Relaxed structures: Cm AlGa3N4(010) [wurtzite (11-20)] on P63mc GaN(11-20)

1 cell of AlGa3N4(010) on 2 of GaN(11-20), with [001] along [1-100]; the film is strained by +0.9% and +0.7% in the plane and −0.4% along its normal. The learned potential PET-MAD placed the film on the substrate, for up to three pairs of terminations. DFT then relaxed up to 6 Å on each side of the interface, with the rest of the substrate held and the rest of the film rigid, and the same atoms of each slab alone.

The interface (12 Al, 84 Ga and 96 N atoms), relaxed in r2SCAN+rVV10:
192
Lattice="0 5.512 0 -10.3655 0 0 0 0 50.4" pbc="T T F"
N -7.115 0.934 7.019
N -1.933 0.934 7.019
N -9.708 4.575 7.02
N -4.525 4.575 7.02
Ga -5.309 0.725 7.248
Ga -0.126 0.725 7.248
Ga -7.901 4.783 7.246
Ga -2.718 4.783 7.246
N -9.723 1.835 8.606
N -4.54 1.835 8.606
Ga -7.774 1.857 8.568
Ga -2.591 1.857 8.568
N -7.133 3.675 8.606
Ga -5.184 3.653 8.567
N -1.95 3.675 8.606
Ga -0.002 3.653 8.567
N -7.143 0.927 10.196
Ga -5.188 0.911 10.223
N -1.96 0.927 10.196
Ga -0.005 0.911 10.223
N -9.734 4.583 10.195
Ga -7.779 4.6 10.223
N -4.551 4.583 10.195
Ga -2.597 4.6 10.223
N -9.727 1.837 11.79
Ga -7.774 1.837 11.79
N -4.544 1.837 11.79
Ga -2.592 1.837 11.79
N -7.135 3.675 11.79
Ga -5.183 3.675 11.79
N -1.953 3.675 11.79
Ga 0 3.675 11.79
N -7.135 0.919 13.381
Ga -5.183 0.919 13.381
N -1.953 0.919 13.381
Ga 0 0.919 13.381
N -9.727 4.593 13.381
Ga -7.774 4.593 13.381
N -4.544 4.593 13.381
Ga -2.592 4.593 13.381
N -9.727 1.837 14.973
Ga -7.774 1.837 14.973
N -4.544 1.837 14.973
Ga -2.592 1.837 14.973
N -7.135 3.675 14.973
Ga -5.183 3.675 14.973
N -1.953 3.675 14.973
Ga 0 3.675 14.973
N -7.135 0.919 16.564
Ga -5.183 0.919 16.564
N -1.953 0.919 16.564
Ga 0 0.919 16.564
N -9.727 4.593 16.564
Ga -7.774 4.593 16.564
N -4.544 4.593 16.564
Ga -2.592 4.593 16.564
N -9.727 1.837 18.155
Ga -7.774 1.837 18.155
N -4.544 1.837 18.155
Ga -2.592 1.837 18.155
N -7.135 3.675 18.155
Ga -5.183 3.675 18.155
N -1.953 3.675 18.155
Ga 0 3.675 18.155
N -7.135 0.917 19.739
Ga -5.184 0.917 19.738
N -1.952 0.917 19.739
Ga -0.001 0.917 19.738
N -9.726 4.596 19.736
Ga -7.774 4.595 19.742
N -4.543 4.596 19.737
Ga -2.592 4.596 19.739
N -9.725 1.842 21.318
Ga -7.773 1.84 21.325
N -4.542 1.841 21.318
Ga -2.59 1.84 21.325
Ga -10.364 3.676 21.322
N -7.134 3.675 21.329
Ga -5.182 3.675 21.322
N -1.951 3.673 21.322
Ga -10.363 0.92 22.903
N -7.132 0.92 22.907
Ga -5.181 0.921 22.904
N -1.95 0.918 22.91
N -9.721 4.599 22.9
Ga -7.77 4.595 22.92
N -4.543 4.599 22.903
Ga -2.589 4.595 22.908
N -9.722 1.843 24.481
Ga -7.767 1.84 24.496
N -4.541 1.845 24.483
Ga -2.585 1.84 24.5
Ga -10.352 3.68 24.49
N -7.147 3.689 24.529
Ga -5.189 3.677 24.486
N -1.941 3.676 24.488
Ga -10.361 0.911 26.061
N -7.138 0.873 26.064
Ga -5.179 0.919 26.066
N -1.956 0.93 26.105
N -9.668 4.603 26.057
Al -7.762 4.595 26.073
N -4.535 4.6 26.058
Ga -2.584 4.597 26.072
N -9.716 1.845 27.629
Ga -7.763 1.843 27.635
N -4.487 1.85 27.627
Al -2.577 1.84 27.644
N -1.947 3.629 27.634
Ga -10.35 3.679 27.63
N -7.155 3.705 27.636
Ga -5.187 3.669 27.63
N -7.127 0.876 29.2
Ga -5.166 0.924 29.2
N -1.973 0.948 29.206
Ga -0.003 0.915 29.199
N -9.668 4.609 29.197
Al -7.758 4.596 29.203
N -4.534 4.601 29.197
Ga -2.579 4.597 29.203
N -9.715 1.849 30.766
Ga -7.761 1.842 30.768
Al -2.573 1.838 30.772
N -4.484 1.854 30.767
N -1.945 3.631 30.769
Ga -10.349 3.683 30.768
N -7.154 3.705 30.768
Ga -5.185 3.673 30.768
Ga -10.364 0.92 32.335
N -7.132 0.877 32.336
Ga -5.167 0.93 32.335
N -1.97 0.948 32.335
N -9.667 4.613 32.335
Al -7.755 4.592 32.335
N -4.534 4.606 32.335
Ga -2.579 4.593 32.336
N -9.717 1.85 33.909
Ga -7.762 1.837 33.91
Al -2.572 1.836 33.91
N -4.485 1.857 33.91
N -1.949 3.633 33.91
Ga -10.35 3.686 33.91
N -7.152 3.704 33.91
Ga -5.181 3.676 33.909
Ga -10.364 0.92 35.484
N -7.132 0.877 35.485
Ga -5.167 0.93 35.484
N -1.97 0.948 35.485
N -9.667 4.613 35.484
Al -7.755 4.592 35.485
N -4.534 4.606 35.484
Ga -2.579 4.593 35.485
N -9.717 1.85 37.059
Ga -7.762 1.837 37.06
Al -2.572 1.836 37.059
N -4.485 1.857 37.059
N -1.949 3.633 37.06
Ga -10.35 3.686 37.059
N -7.152 3.704 37.059
Ga -5.181 3.676 37.059
Ga -10.364 0.92 38.633
N -7.132 0.877 38.634
Ga -5.167 0.93 38.633
N -1.97 0.948 38.634
N -9.667 4.613 38.633
Al -7.755 4.592 38.634
N -4.534 4.606 38.633
Ga -2.579 4.593 38.634
N -9.722 1.833 40.22
Ga -7.764 1.845 40.183
N -4.492 1.841 40.212
Al -2.577 1.842 40.182
N -1.951 3.64 40.206
Ga -10.353 3.675 40.182
N -7.158 3.713 40.201
Ga -5.183 3.668 40.188
Ga -10.363 0.892 41.835
N -7.125 0.873 41.785
Ga -5.163 0.904 41.833
N -1.961 0.945 41.772
N -9.66 4.598 41.794
Al -7.749 4.608 41.803
N -4.524 4.601 41.792
Ga -2.574 4.612 41.823
Ga -7.889 2.014 43.126
Al -2.682 2.024 43.107
Ga -5.288 3.47 43.138
Ga -0.098 3.488 43.135
N -4.444 1.845 43.337
N -1.909 3.636 43.33
N -7.104 3.681 43.279
N -9.696 1.817 43.381

The strained slab of Cm AlGa3N4(010) [wurtzite (11-20)] alone (12 Al, 36 Ga and 48 N atoms), relaxed in r2SCAN+rVV10:
96
Lattice="0 5.512 0 -10.3655 0 0 0 0 30.72" pbc="T T F"
N -7.092 0.882 6.731
N -9.626 4.602 6.718
N -4.515 4.575 6.673
N -1.922 0.913 6.782
Ga -5.276 0.739 6.91
Ga -0.104 0.719 6.91
Al -7.863 4.782 6.946
Ga -2.705 4.757 6.922
Ga -7.756 1.858 8.235
Ga -10.341 3.662 8.222
Ga -5.175 3.652 8.22
N -9.703 1.845 8.264
N -4.476 1.846 8.262
Al -2.565 1.847 8.251
N -1.935 3.625 8.272
N -7.141 3.704 8.29
N -9.672 4.598 9.848
N -4.535 4.589 9.841
N -7.129 0.887 9.856
Ga -5.166 0.917 9.867
Ga 0 0.913 9.865
N -1.973 0.957 9.864
Al -7.758 4.601 9.877
Ga -2.578 4.6 9.87
N -9.714 1.849 11.425
Ga -7.762 1.839 11.423
Al -2.572 1.84 11.428
N -4.484 1.853 11.424
N -1.942 3.634 11.428
Ga -10.344 3.685 11.42
N -7.151 3.703 11.431
Ga -5.181 3.675 11.419
Ga -10.364 0.92 12.996
N -7.132 0.877 12.997
Ga -5.167 0.93 12.996
N -1.97 0.948 12.997
N -9.667 4.613 12.996
Al -7.755 4.592 12.997
N -4.534 4.606 12.996
Ga -2.579 4.593 12.997
N -9.717 1.85 14.571
Ga -7.762 1.837 14.572
Al -2.572 1.836 14.571
N -4.485 1.857 14.571
N -1.949 3.633 14.572
Ga -10.35 3.686 14.571
N -7.152 3.704 14.572
Ga -5.181 3.676 14.571
Ga -10.364 0.92 16.145
N -7.132 0.877 16.146
Ga -5.167 0.93 16.145
N -1.97 0.948 16.146
N -9.667 4.613 16.145
Al -7.755 4.592 16.146
N -4.534 4.606 16.145
Ga -2.579 4.593 16.146
N -9.717 1.85 17.72
Ga -7.762 1.837 17.721
Al -2.572 1.836 17.721
N -4.485 1.857 17.72
N -1.949 3.633 17.721
Ga -10.35 3.686 17.72
N -7.152 3.704 17.721
Ga -5.181 3.676 17.72
Ga -10.364 0.92 19.295
N -7.132 0.877 19.296
Ga -5.167 0.93 19.295
N -1.97 0.948 19.295
N -9.667 4.613 19.295
Al -7.755 4.592 19.295
N -4.534 4.606 19.295
Ga -2.579 4.593 19.296
Ga -7.764 1.845 20.845
Al -2.577 1.842 20.843
Ga -10.353 3.675 20.844
Ga -5.183 3.668 20.849
N -9.722 1.833 20.881
N -4.492 1.841 20.873
N -1.951 3.64 20.867
N -7.158 3.713 20.863
N -7.125 0.873 22.447
N -1.961 0.945 22.434
Ga -10.363 0.892 22.496
Ga -5.163 0.904 22.495
N -9.66 4.598 22.456
Al -7.749 4.608 22.464
N -4.524 4.601 22.454
Ga -2.574 4.612 22.484
Ga -7.889 2.014 23.787
Al -2.682 2.024 23.768
Ga -5.288 3.47 23.8
Ga -0.098 3.488 23.796
N -7.104 3.681 23.94
N -9.696 1.817 24.042
N -4.444 1.845 23.998
N -1.909 3.636 23.991
